Computed properties of LaPdIn2Si (I4mm)

LaPdIn2Si was built from LaPdAl2Si (I4mm; itself a constructed crystal) by replacing Al by In.

Method
VASP relaxed the cell in r2SCAN, with PBE PAW potentials (Si, Pd, In_d, La), a 450 eV cutoff, Gaussian smearing of 0.1 eV. That geometry also served for the hybrid HSE06 (VASP). A copy was also relaxed with PBEsol (VASP) and the machine-learned potential PET-OMat-S.

Computing times, on virtual CPUs of a shared Intel Xeon server
Method | k-points | One run
r2SCAN (VASP) | 9×9×9 | not given
r2SCAN (GPAW) | 9×9×9 | 9.6 min on 6 CPUs
PBEsol (VASP) | 9×9×9 | not given
SCAN (VASP) | 9×9×9 | not given
HSE06 (VASP) | 8×8×8 | not given
PET-OMat-S | n/a | under 1 s on 1 CPU
One run is the wall time to compute the 5-atom cell from scratch, at fixed geometry with those k-points, plus any analysis of its bands, orbitals and charges, which differs between methods. HSE06 (VASP) takes its exact exchange from every second k-point along each axis.

HSE06 tends to make a metal's bands too wide and its moments too large, so a GGA is often nearer to measurement. The density of states is a broadened average over interpolated bands, and can be 20% or more from the value at the Fermi level itself.

Structure
{"space_group": "I4mm (No. 107)", "abc_angstrom": [4.439, 4.439, 11.431], "angles": [90, 90, 90], "sites": [["In", "4b", 0, 0.5, 0.2599], ["Si", "2a", 0, 0, 0.4232], ["Pd", "2a", 0, 0, 0.6262], ["La", "2a", 0, 0, 0.9982]]}

Properties
Formation energy (eV/atom): r2SCAN gives −0.715, PBEsol gives −0.665, PET-OMat-S gives −0.628
Volume per atom (Å³): r2SCAN gives 22.52, PBEsol gives 21.84, PET-OMat-S gives 22.77
Bulk modulus (GPa): PET-OMat-S gives 79
Density of states at E_F (states/eV per atom): r2SCAN gives 0.28, HSE06 gives 0.22, PBEsol gives 0.29

It has no band gap in r2SCAN. It has none in HSE06 either.

Stability
At 0 K, PET-OMat-S finds no imaginary vibration in a supercell of 40 atoms.